Relaxed structures: Zn0.375Cd0.625Se/Zn0.1875Mg0.8125Se0.75Te0.25 on InP(001)

Each layer is strained to the substrate's lattice, and an alloy is one quasirandom cell.

Bulk Zn0.1875Mg0.8125Se0.75Te0.25, strained in its (001) plane (13 Mg, 12 Se, 4 Te and 3 Zn atoms), relaxed in r2SCAN+rVV10:
32
Lattice="8.3226 0 0 0 8.3226 0 0 0 12.316" pbc="T T T"
Mg 0.128 0.003 0.691
Mg 4.002 0.049 0.704
Mg 0.053 4.108 0.8
Mg 4.128 4.109 0.819
Se 2.055 0.041 2.349
Te 6.241 0.027 2.298
Se 2.076 4.125 2.347
Se 6.266 4.123 2.298
Zn 2.008 2.088 3.724
Zn 6.33 2.164 3.795
Mg 2.08 6.243 3.815
Mg 6.245 6.124 3.936
Se 0.04 2.104 5.216
Te 4.136 2.11 5.252
Se 0.056 6.231 5.372
Se 4.11 6.254 5.37
Mg 0.119 0.052 6.792
Mg 0.121 4.121 6.822
Mg 4.039 4.263 6.949
Mg 4.047 8.266 6.947
Se 2.044 0.058 8.538
Se 2.046 4.115 8.532
Te 6.275 4.175 8.486
Te 6.286 8.305 8.485
Zn 2.07 2.102 9.965
Mg 2.068 6.233 10.008
Mg 6.244 2.079 10.208
Mg 6.243 6.241 10.264
Se 0.128 2.088 11.519
Se 4.03 2.109 11.506
Se 0.074 6.192 11.622
Se 4.082 6.213 11.629

A superlattice of the two layers (15 Cd, 19 Mg, 42 Se, 6 Te and 14 Zn atoms), relaxed in r2SCAN:
96
Lattice="8.3226 0 0 0 8.3226 0 0 0 36.4853" pbc="T T T"
Zn 8.315 0.089 0.642
Cd 0.02 4.102 0.693
Cd 4.171 0.004 0.777
Cd 4.143 4.162 0.831
Se 1.932 0.139 2.183
Se 6.396 0.132 2.194
Se 2.042 4.062 2.384
Se 6.282 4.057 2.35
Cd 2.014 6.324 3.728
Cd 6.318 6.303 3.722
Zn 2.04 2.038 3.761
Zn 6.296 2.047 3.75
Se 4.171 1.951 5.059
Se 0.005 2.071 5.203
Se 4.168 6.353 5.231
Se 0.004 6.238 5.401
Zn 0.011 0.037 6.635
Zn 4.176 0.033 6.615
Zn 0.01 4.109 6.645
Cd 4.168 4.105 6.621
Se 2.094 0.017 7.966
Se 6.251 0.017 7.966
Se 1.973 4.155 8.105
Se 6.365 4.155 8.102
Cd 2.035 2.034 9.659
Cd 6.303 2.033 9.653
Cd 2.036 6.299 9.659
Cd 6.301 6.3 9.656
Se 4.172 2.064 11.174
Se 4.17 6.25 11.218
Se 0.005 1.946 11.334
Se 0.005 6.382 11.376
Cd 4.167 0.022 12.827
Cd 4.183 4.131 12.785
Cd 8.313 4.144 12.791
Zn 0.009 0.031 12.868
Se 1.991 0.091 14.336
Se 6.345 0.095 14.334
Se 2.091 4.048 14.374
Se 6.243 4.062 14.417
Zn 2.064 2.073 15.814
Zn 6.266 2.055 15.832
Cd 2.081 6.23 15.83
Cd 6.249 6.266 15.867
Se 0.012 2.095 17.214
Se 4.156 2.072 17.18
Se 0.018 6.205 17.454
Se 4.151 6.215 17.459
Mg 0.095 0.05 18.75
Mg 4.065 0.064 18.773
Mg 4.176 4.062 18.849
Mg 8.309 4.087 18.857
Se 2.073 4.106 20.33
Te 6.256 0.022 20.407
Se 2.064 0.067 20.353
Se 6.252 4.111 20.395
Zn 2 2.101 21.751
Mg 2.074 6.24 21.79
Zn 6.329 2.159 21.887
Mg 6.241 6.11 22.018
Se 0.054 2.102 23.281
Te 4.111 2.102 23.302
Se 0.079 6.231 23.401
Se 4.076 6.237 23.396
Mg 0.124 0.038 24.843
Mg 0.135 4.132 24.86
Mg 4.017 4.251 24.984
Mg 4.028 8.248 24.968
Te 6.266 4.17 26.504
Te 6.267 8.308 26.511
Se 2.043 0.057 26.581
Se 2.041 4.117 26.574
Zn 2.061 2.105 28.009
Mg 2.062 6.231 28.034
Mg 6.22 2.081 28.239
Mg 6.235 6.235 28.278
Se 0.108 2.109 29.546
Se 4.016 2.117 29.56
Se 0.067 6.207 29.628
Se 4.074 6.2 29.648
Mg 0.147 0.015 31.005
Mg 3.996 0.026 31.035
Mg 0.039 4.138 31.127
Mg 4.103 4.126 31.186
Te 6.251 0.008 32.584
Se 6.27 4.138 32.623
Se 2.052 0.018 32.681
Se 2.033 4.149 32.716
Zn 1.965 2.069 34.041
Zn 6.366 2.144 34.065
Mg 2.051 6.262 34.212
Mg 6.26 6.138 34.256
Se 0.009 2.013 35.548
Te 4.158 2.109 35.47
Se 4.145 6.222 35.674
Se 0.004 6.344 35.764
